Relaxed structures: amorphous Si72P17Ti11 oxide

A learned potential made each cell by melting and quenching, and DFT then relaxed it at 0 K.

A cell of the glass, with its volume free (O67P6Si23Ti3), relaxed in r2SCAN+rVV10:
99
Lattice="11.2667 0 0 0 11.2667 0 0 0 11.2667" pbc="T T T"
Si 7.306 5.16 0.025
P 1.966 7.087 0.074
O 9.796 8.292 0.085
O 10.285 10.839 0.188
O 5.74 5.494 0.261
P 8.425 7.864 0.266
O 10.225 3.546 0.385
O 6.814 0.139 0.827
O 0.536 1.129 1.008
O 2.939 1.992 1.048
O 3.469 4.336 0.993
P 2.222 3.401 1.065
O 8.032 4.543 1.308
O 1.767 6.536 1.534
P 10.536 0.328 1.565
Si 9.623 4.342 1.664
O 10.433 5.738 1.709
O 7.928 7.7 1.744
O 4.578 0.058 2.126
O 9.41 1.078 2.1
O 1.328 3.714 2.167
Si 3.852 1.488 2.305
Si 6.201 11.154 2.314
O 5.026 2.616 2.497
Si 0.381 6.485 2.456
O 11.231 10.599 2.547
O 11.23 8.016 2.584
O 6.577 9.673 2.784
Si 7.75 8.633 3.097
O 9.601 3.771 3.167
Si 10.748 9.301 3.389
O 6.663 0.918 3.485
O 9.138 9.358 3.462
O 2.97 1.44 3.649
Si 5.988 2.368 3.803
O 0.626 5.903 3.933
O 7.086 3.486 4.004
O 7.306 7.71 4.315
Si 8.57 3.947 4.396
O 0.986 3.449 4.844
O 0.167 9.205 4.834
O 8.42 5.484 4.861
O 0.338 1.003 4.964
Si 3.623 1.47 5.138
O 4.973 2.382 5.089
Si 0.862 5.013 5.248
O 4.155 0.01 5.551
O 9.153 3.088 5.645
Si 7.798 6.792 5.554
P 0.915 2.122 5.687
O 2.27 5.526 5.9
O 2.443 1.989 6.136
O 4.829 8.697 6.202
Si 0.82 9.245 6.287
O 10.929 5.093 6.359
O 8.973 7.541 6.384
O 2.078 8.119 6.441
O 6.485 6.613 6.494
Ti 3.531 9.959 6.574
O 1.743 10.511 6.575
O 0.183 2.516 7.015
Si 2.524 6.64 7.037
Ti 9.978 3.655 7.116
Si 5.385 7.569 7.201
O 10.943 8.996 7.387
O 4.05 6.682 7.578
O 8.288 4.84 7.676
Si 9.649 8.087 7.739
O 6.277 3.25 8.123
O 1.535 6.294 8.255
O 3.904 10.341 8.273
O 8.773 2.649 8.458
P 7.717 3.737 8.537
O 6.055 8.256 8.537
O 8.582 8.994 8.537
O 10.212 6.892 8.678
O 4.047 1.669 8.752
Si 0.225 6.059 9.136
O 11.013 4.473 9.218
Si 5.163 2.724 9.254
Si 7.164 9.185 9.276
Si 3.59 0.198 9.385
O 6.825 10.764 9.446
O 2.053 0.16 9.84
O 11.072 1.909 9.766
O 4.425 4.064 9.807
O 7.497 4.195 10.004
O 6.093 1.943 10.337
Si 11.234 3.367 10.425
Ti 0.42 0.431 10.57
O 0.753 6.369 10.641
Si 6.123 0.341 10.657
O 4.557 11.17 10.652
O 3.279 6.369 10.78
O 1.549 3.502 10.91
O 8.143 6.472 10.866
O 7.299 8.722 10.853
Si 4.249 5.083 11.054
O 2.03 8.527 11.15

A cell of the glass, with its volume free (O69P6Si23Ti4), relaxed in r2SCAN+rVV10:
102
Lattice="11.3619 0 0 0 11.3619 0 0 0 11.3619" pbc="T T T"
O 4.778 7.518 0.11
O 0.666 9.362 0.217
Si 9.246 0.483 0.267
O 9.613 5.606 0.681
O 4.498 10.054 0.751
Si 5.073 0.21 0.859
O 8.485 1.699 1.016
O 9.5 10.51 1.133
O 3.921 1.222 1.235
Si 9.28 8.896 1.21
Si 3.087 2.647 1.27
Si 4.167 8.586 1.25
O 2.647 8.235 1.516
O 6.246 0.196 1.979
O 10.545 8.246 1.959
Ti 0.952 8.895 2.008
O 7.976 8.552 2.14
O 1.755 2.166 2.185
Si 9.667 5.343 2.305
O 3.938 3.523 2.434
Si 8.948 2.267 2.478
O 9.136 3.856 2.462
O 5.062 8.29 2.574
O 1.03 10.545 2.628
O 10.322 1.495 2.752
O 11.226 5.452 2.791
Ti 0.693 0.987 2.919
O 2.229 5.432 3.105
O 4.848 5.882 3.124
O 8.812 6.329 3.229
Si 6.692 0.68 3.439
Si 3.702 4.745 3.396
O 7.727 1.924 3.469
Si 8.057 7.728 3.537
P 0.968 6.097 3.646
O 1.025 7.575 3.595
P 5.075 7.3 3.784
O 6.594 7.305 4.137
O 7.467 10.787 4.103
O 5.374 1.164 4.238
O 0.897 1.04 4.713
O 8.746 8.621 4.701
O 4.155 7.599 4.868
O 10.083 10.863 4.868
O 3.65 4.403 4.965
O 10.713 3.535 5.056
Si 8.627 10.207 5.068
O 0.753 5.667 5.153
O 3.429 11.1 5.343
Si 0.024 0.039 5.635
Si 4.601 0.831 5.597
P 0.221 4.33 5.903
O 1.027 10.127 5.996
O 3.878 2.149 6.207
Si 3.21 3.61 6.286
O 1.54 3.67 6.408
Si 2.486 10.583 6.529
O 5.651 0.115 6.589
O 8.163 10.561 6.577
O 6.326 8.794 6.836
O 8.533 6.375 6.865
O 11.06 0.816 7.021
O 10.853 4.929 7.179
Si 6.664 10.358 7.171
O 3.334 9.4 7.309
O 5.759 6.08 7.4
O 2.198 0.395 7.64
O 3.724 4.352 7.608
Ti 7.081 7.361 7.633
Si 9.314 5.266 7.682
O 8.378 3.989 7.879
Si 0.716 0.64 8.273
Si 4.97 5.031 8.344
O 8.43 8.262 8.558
P 3.18 8.908 8.764
O 6.579 10.555 8.758
O 7.087 1.788 8.931
O 2.116 7.852 8.901
O 5.996 4.005 8.99
O 9.591 2.119 9.101
Si 7.47 3.334 9.075
O 4.611 8.373 9.116
O 0.219 10.742 9.138
O 0.719 1.98 9.256
O 10.972 8.007 9.343
O 9.5 5.884 9.389
O 4.334 5.932 9.616
Si 6.94 0.407 9.742
O 6.569 7.081 9.701
Si 9.45 7.755 9.652
O 2.785 10.002 9.724
Ti 0.885 9.225 9.874
P 10.74 2.252 9.997
P 5.116 7.182 10.033
O 8.356 11.354 10.399
O 8.109 3.944 10.479
O 10.781 3.716 10.604
Si 9.485 4.742 10.696
O 5.774 0.568 10.821
O 9.008 8.194 11.127
O 10.691 1.209 11.175
O 2.767 3.374 11.318

A cell of the glass, with its volume free (O66P4Si24Ti4), relaxed in r2SCAN+rVV10:
98
Lattice="11.4201 0 0 0 11.4201 0 0 0 11.4201" pbc="T T T"
Si 10.62 3.097 0.134
O 2.291 0.391 0.366
O 11.411 4.487 0.405
O 0.9 6.929 0.434
O 10.292 8.451 0.973
O 5.775 8.563 0.977
O 1.232 9.519 1.028
O 9.618 2.669 1.304
Si 3.003 3.571 1.342
Si 0.426 8.175 1.329
Si 4.283 9.077 1.341
O 3.154 5.193 1.359
O 4.405 2.926 1.796
O 3.384 7.81 1.804
O 7.003 2.627 2.116
O 1.836 3.239 2.413
Si 3.406 6.352 2.439
O 4.234 10.246 2.446
Si 8.567 2.812 2.512
Si 5.589 2.718 2.86
O 0.535 7.852 2.921
O 4.896 6.221 3.093
O 8.692 4.286 3.163
O 11.36 5.43 3.532
O 8.896 1.674 3.647
Ti 3.966 0.132 3.704
O 2.481 1.111 3.667
O 5.293 1.37 3.703
O 2.324 6.315 3.668
Si 1.545 2.436 3.788
P 0.777 6.589 3.825
O 0.031 1.937 3.897
O 5.476 3.998 3.938
P 5.648 5.511 4.249
O 7.036 6.016 4.341
Si 10.066 1.939 4.739
Ti 8.708 4.777 4.918
O 1.909 3.34 5.101
O 0.615 7.151 5.278
O 3.78 10.72 5.265
O 9.82 3.398 5.404
O 4.784 5.816 5.514
O 9.637 6.091 5.814
O 10.127 0.825 5.931
O 7.292 4.014 5.871
O 4.02 8.325 6.254
Si 11.104 6.343 6.409
O 6.486 1.237 6.586
Si 1.346 3.609 6.609
Si 4.045 9.908 6.622
O 0.532 5.009 6.751
Si 4.6 6.903 6.757
O 0.445 2.375 7.077
O 5.552 10.204 7.106
Ti 6.764 2.973 7.162
Si 10.983 1.042 7.299
O 6.054 7.041 7.443
O 0.576 11.223 7.575
Si 6.335 0.056 7.673
O 2.587 3.707 7.663
O 10.951 7.28 7.736
O 3.488 6.34 7.77
O 3.045 10.442 7.776
O 8.185 2.926 8.203
O 5.559 3.913 8.261
O 7.659 10.928 8.499
O 10.081 1.207 8.613
O 8.434 7.245 8.598
Si 1.817 11.104 8.6
Si 6.852 7.074 8.844
Ti 2.948 5.01 8.854
Si 9.982 7.343 9.034
O 5.724 0.762 9.061
O 2.067 1.156 9.316
Si 9.038 2.188 9.356
O 6.67 5.668 9.644
P 5.755 4.388 9.751
O 1.479 5.432 9.794
O 6.212 8.257 9.756
Si 7.064 0.23 9.891
O 10.189 8.748 9.87
O 1.522 10.117 9.864
O 4.325 4.939 10.077
O 10.409 6.204 10.096
O 9.789 3.332 10.189
O 8.086 1.356 10.367
O 6.276 3.431 10.713
Si 1.814 1.639 10.865
Si 0.33 5.75 10.887
O 6.616 10.61 11.03
Si 6.657 9.003 11.122
O 0.272 1.93 11.223
P 9.587 9.245 11.241
O 2.647 2.977 11.286
O 8.196 8.53 11.346
Si 2.147 10.259 11.349
O 3.619 9.59 11.373
O 9.612 10.69 11.364

A cell of the glass, with its volume free (O67P6Si23Ti3), relaxed in r2SCAN+rVV10:
99
Lattice="11.1758 0 0 0 11.1758 0 0 0 11.1758" pbc="T T T"
O 5.424 3.718 0.12
O 8.958 4.065 0.095
Si 2.997 7.82 0.062
O 2.9 4.11 0.186
O 10.79 0.01 0.272
O 0.364 4.691 0.352
O 4.547 7.541 0.45
Si 5.352 10.786 0.499
P 10.802 1.413 0.642
Si 1.815 5.192 0.738
Si 8.297 2.77 0.802
O 7.026 7.581 0.91
O 3.956 10.529 1.23
O 2.294 8.593 1.292
O 9.528 1.906 1.467
O 6.385 0.198 1.601
O 0.833 1.867 1.563
Si 5.667 3.745 1.7
O 7.184 3.211 1.865
O 10.048 6.162 1.916
Si 2.9 9.775 2.192
O 5.508 5.286 2.257
O 1.867 5.508 2.325
O 4.615 2.873 2.555
O 1.745 10.794 2.633
O 7.749 5.865 2.914
Si 1.28 1.115 2.96
P 9.18 6.508 3.019
Si 6.566 0.154 3.209
O 9.014 8.014 3.274
P 6.273 5.919 3.463
O 3.634 9.232 3.529
O 7.372 9.996 3.566
O 2.484 1.911 3.678
O 11.105 1.025 3.829
O 7.401 1.408 3.762
Si 3.722 2.922 3.921
Si 1.717 5.156 3.898
O 5.81 7.213 3.931
O 5.129 0.144 3.954
O 9.107 3.361 4.111
O 0.428 4.203 4.188
O 3.081 4.375 4.247
Si 8.49 9.139 4.308
O 9.65 5.96 4.422
O 6.265 4.778 4.527
O 9.777 10.032 4.686
Si 4.26 10.17 4.7
Si 10.117 4.429 4.78
Si 8.241 2.215 4.864
O 1.559 6.392 4.944
Si 10.436 0.275 5.099
O 4.729 2.714 5.178
O 1.33 8.92 5.493
O 3.051 10.881 5.512
O 7.801 8.424 5.592
O 9.244 1.22 5.664
O 5.196 9.352 5.708
Si 5.859 3.742 5.751
O 7.255 2.904 5.962
Si 1.2 7.431 6.108
O 0.463 0.123 6.164
Si 1.737 10.315 6.25
O 9.977 4.306 6.381
Si 6.394 8.565 6.402
O 10.839 7.311 6.752
O 5.46 4.523 7.066
O 5.914 7.204 7.062
O 2.171 7.386 7.443
O 9.492 9.796 7.516
O 6.901 9.652 7.606
O 1.979 9.977 7.806
Ti 9.061 4.164 7.948
O 4.113 0.38 8.25
Ti 10.144 8.129 8.209
O 7.703 5.272 8.301
Ti 5.915 5.869 8.319
O 8.7 2.445 8.445
P 8.203 9.791 8.396
Si 1.97 8.569 8.569
O 6.187 1.766 8.654
O 10.369 4.639 9.138
O 0.414 8.387 9.147
P 4.753 1.307 9.157
O 8.515 8.537 9.228
O 8.087 11.1 9.169
Si 7.679 1.528 9.259
O 3.963 2.624 9.424
O 4.475 5.234 9.384
O 6.121 7.26 9.708
O 2.979 8.583 9.805
Si 4.15 3.992 10.328
O 5.082 0.784 10.595
O 10.859 2.404 10.597
Si 10.444 4.018 10.624
O 7.678 1.824 10.825
O 5.886 9.485 10.852
O 2.125 6.502 11.039
P 6.008 7.891 11.091

A cell of the glass, with its volume free (O67P6Si23Ti3), relaxed in r2SCAN+rVV10:
99
Lattice="11.2609 0 0 0 11.2609 0 0 0 11.2609" pbc="T T T"
Si 7.682 0.396 0.082
Si 0.949 0.642 0.243
O 5.527 5.982 0.199
Si 10.71 7.606 0.449
O 1.044 8.074 0.443
O 6.353 10.81 0.41
Si 4.667 4.681 0.601
Si 6.567 7.166 0.571
O 3.916 10.311 0.612
O 10.647 0.507 0.732
O 5.67 8.481 0.914
O 3.136 5.083 0.961
P 5.28 9.964 1.156
O 8.389 0.6 1.549
O 1.849 0.541 1.551
O 9.939 2.567 1.832
O 5.3 3.862 1.837
O 7.406 6.667 1.846
O 9.909 7.64 1.849
P 9.853 0.988 1.978
O 0.728 4.315 2.093
O 4.217 1.489 2.214
Si 2.25 4.804 2.278
O 9.488 5.066 2.326
Ti 3.337 11.17 2.414
Si 8.883 6.541 2.481
Si 10.522 3.876 2.616
O 2.685 8.855 2.646
O 5.206 10.264 2.636
Si 4.453 2.922 2.884
O 2.195 6.309 2.953
O 3.029 3.701 3.152
O 10.251 0.463 3.27
P 2.407 7.716 3.518
O 8.675 6.884 4.034
O 2.858 0.059 4.184
O 10.553 3.521 4.211
O 5.226 2.746 4.289
O 1.151 7.896 4.406
O 3.656 7.549 4.514
O 7.98 4.134 4.678
O 6.072 7.35 4.72
O 4.676 5.233 4.889
Si 9.295 3.253 5.185
P 4.753 6.676 5.195
Si 7.667 7.353 5.17
O 8.938 1.703 5.392
O 8.129 8.8 5.638
Si 2.923 10.959 5.742
Ti 4.908 3.33 5.949
O 6.868 0.11 5.98
Si 1.025 8.429 5.959
O 1.951 9.72 6.075
O 4.497 10.604 6.081
Si 7.782 4.662 6.244
O 3.076 3.356 6.315
O 10.733 8.622 6.302
O 7.777 6.297 6.416
Si 8.309 0.709 6.485
O 5.139 1.662 6.743
O 9.241 3.998 6.678
O 4.57 6.952 6.685
Si 9.277 9.184 6.732
O 2.441 0.836 6.773
O 6.402 4.098 6.799
O 1.681 7.251 6.84
O 9.361 10.782 6.775
P 5.566 0.173 6.891
Si 2.453 2.311 7.386
O 8.03 1.451 7.895
O 0.974 2.599 7.97
O 8.738 8.53 8.108
Si 4.607 6.375 8.231
O 5.763 10.928 8.246
O 4.408 4.743 8.319
Si 1.714 7.181 8.46
O 3.487 2.458 8.705
O 6.065 6.794 8.713
O 0.506 6.196 8.839
O 3.267 6.955 8.91
Ti 7.871 7.186 8.94
O 9.091 5.857 8.974
O 1.337 8.643 9.031
O 10.211 1.509 9.243
Si 8.648 1.174 9.354
Si 0.179 2.553 9.387
P 3.588 3.859 9.364
Si 10.549 5.513 9.637
O 10.73 3.939 9.749
O 2.294 4.439 9.704
O 8.497 10.953 10.1
Si 0.721 9.118 10.436
O 4.594 3.695 10.546
O 1.153 10.641 10.532
O 7.709 1.86 10.56
O 1.094 1.99 10.62
O 10.359 8.765 10.582
O 7.638 7.564 10.694
O 10.514 6.11 11.146

A cell of the glass, with its volume free (O69P6Si23Ti4), relaxed in r2SCAN+rVV10:
102
Lattice="11.2679 0 0 0 11.2679 0 0 0 11.2679" pbc="T T T"
O 3.076 8.679 0.013
O 5.121 5.298 0.215
O 1.291 4.446 0.286
Si 0.541 0.414 0.397
O 0.137 1.975 0.453
O 5.631 9.143 0.525
O 8.341 5.545 0.588
O 2.169 0.279 0.655
Si 5.168 1.213 0.696
O 6.5 0.314 0.812
Si 6.979 10.041 0.755
O 5.381 2.757 0.958
Si 2.47 8.122 1.376
O 0.912 8.579 1.45
Si 5.215 4.27 1.451
O 2.572 6.509 1.503
O 10.549 6.549 1.468
Ti 0.581 3.403 1.636
Si 9.393 5.455 1.801
O 11.172 11.049 1.77
O 4.172 0.69 1.939
P 2.641 0.856 2.024
O 10.135 4.029 1.968
O 2.211 2.301 2.117
O 6.526 4.548 2.334
Si 11.072 7.789 2.312
O 7.667 9.817 2.284
O 3.973 4.53 2.47
O 3.327 8.694 2.626
Si 2.68 5.437 2.727
O 9.767 8.68 2.71
O 1.344 4.592 2.931
O 8.507 6.055 3.037
O 2.021 0.013 3.131
O 5.917 6.99 3.247
Si 6.938 5.716 3.339
P 8.817 9.726 3.32
Si 0.203 11.233 3.4
O 9.595 10.984 3.587
O 0.464 7.351 3.694
Ti 4.554 8.076 3.789
O 0.181 1.507 3.991
O 2.91 6.452 4.092
O 5.206 9.81 4.159
O 8.213 9.197 4.654
O 0.464 10.275 4.727
O 6.937 5.108 4.833
Si 1.51 6.97 4.852
O 9.579 4.803 5.343
Si 0.43 1.743 5.577
O 0.885 5.773 5.672
O 4.306 8.266 5.652
P 4.826 9.75 5.683
O 1.65 8.247 5.824
O 4.219 1.823 5.852
O 0.464 3.304 5.876
Si 8.145 5.393 5.854
O 3.477 10.622 5.88
O 8.266 6.986 6.012
Si 11.025 4.728 6.069
Si 8.72 8.51 6.122
O 10.325 8.609 6.103
Si 0.49 9.363 6.066
O 1.797 1.093 6.23
O 10.432 1.076 6.334
P 3.327 0.848 6.448
O 5.857 10.095 6.642
O 7.69 4.711 7.233
O 8.034 1.385 7.407
O 10.686 5.014 7.62
O 8.213 9.052 7.563
O 0.712 10.039 7.558
Si 9.632 1.257 7.717
O 3.467 0.66 8.02
O 6.165 2.783 8.199
Si 6.552 4.362 8.315
O 5.164 5.164 8.321
O 10.203 2.551 8.474
O 6.093 0.403 8.609
P 7.072 1.593 8.643
O 9.826 11.182 8.571
Si 10.736 4.004 8.862
Si 11.087 10.226 8.924
Si 4.571 0.197 9.141
O 1.055 3.803 9.214
Ti 8.618 8.694 9.328
O 10.416 8.814 9.364
O 4.428 9.908 9.462
O 8.415 6.941 9.604
O 7.271 4.587 9.734
O 2.398 5.913 9.808
O 7.802 1.754 9.897
Ti 4.35 5.658 9.885
O 4.874 7.402 9.878
O 9.924 4.72 10.035
O 3.372 3.774 10.209
P 2.037 4.465 10.212
O 0.453 10.904 10.25
Si 8.497 5.457 10.275
O 4.447 1.017 10.527
Si 4.54 8.784 10.611
O 7.988 9.64 10.822
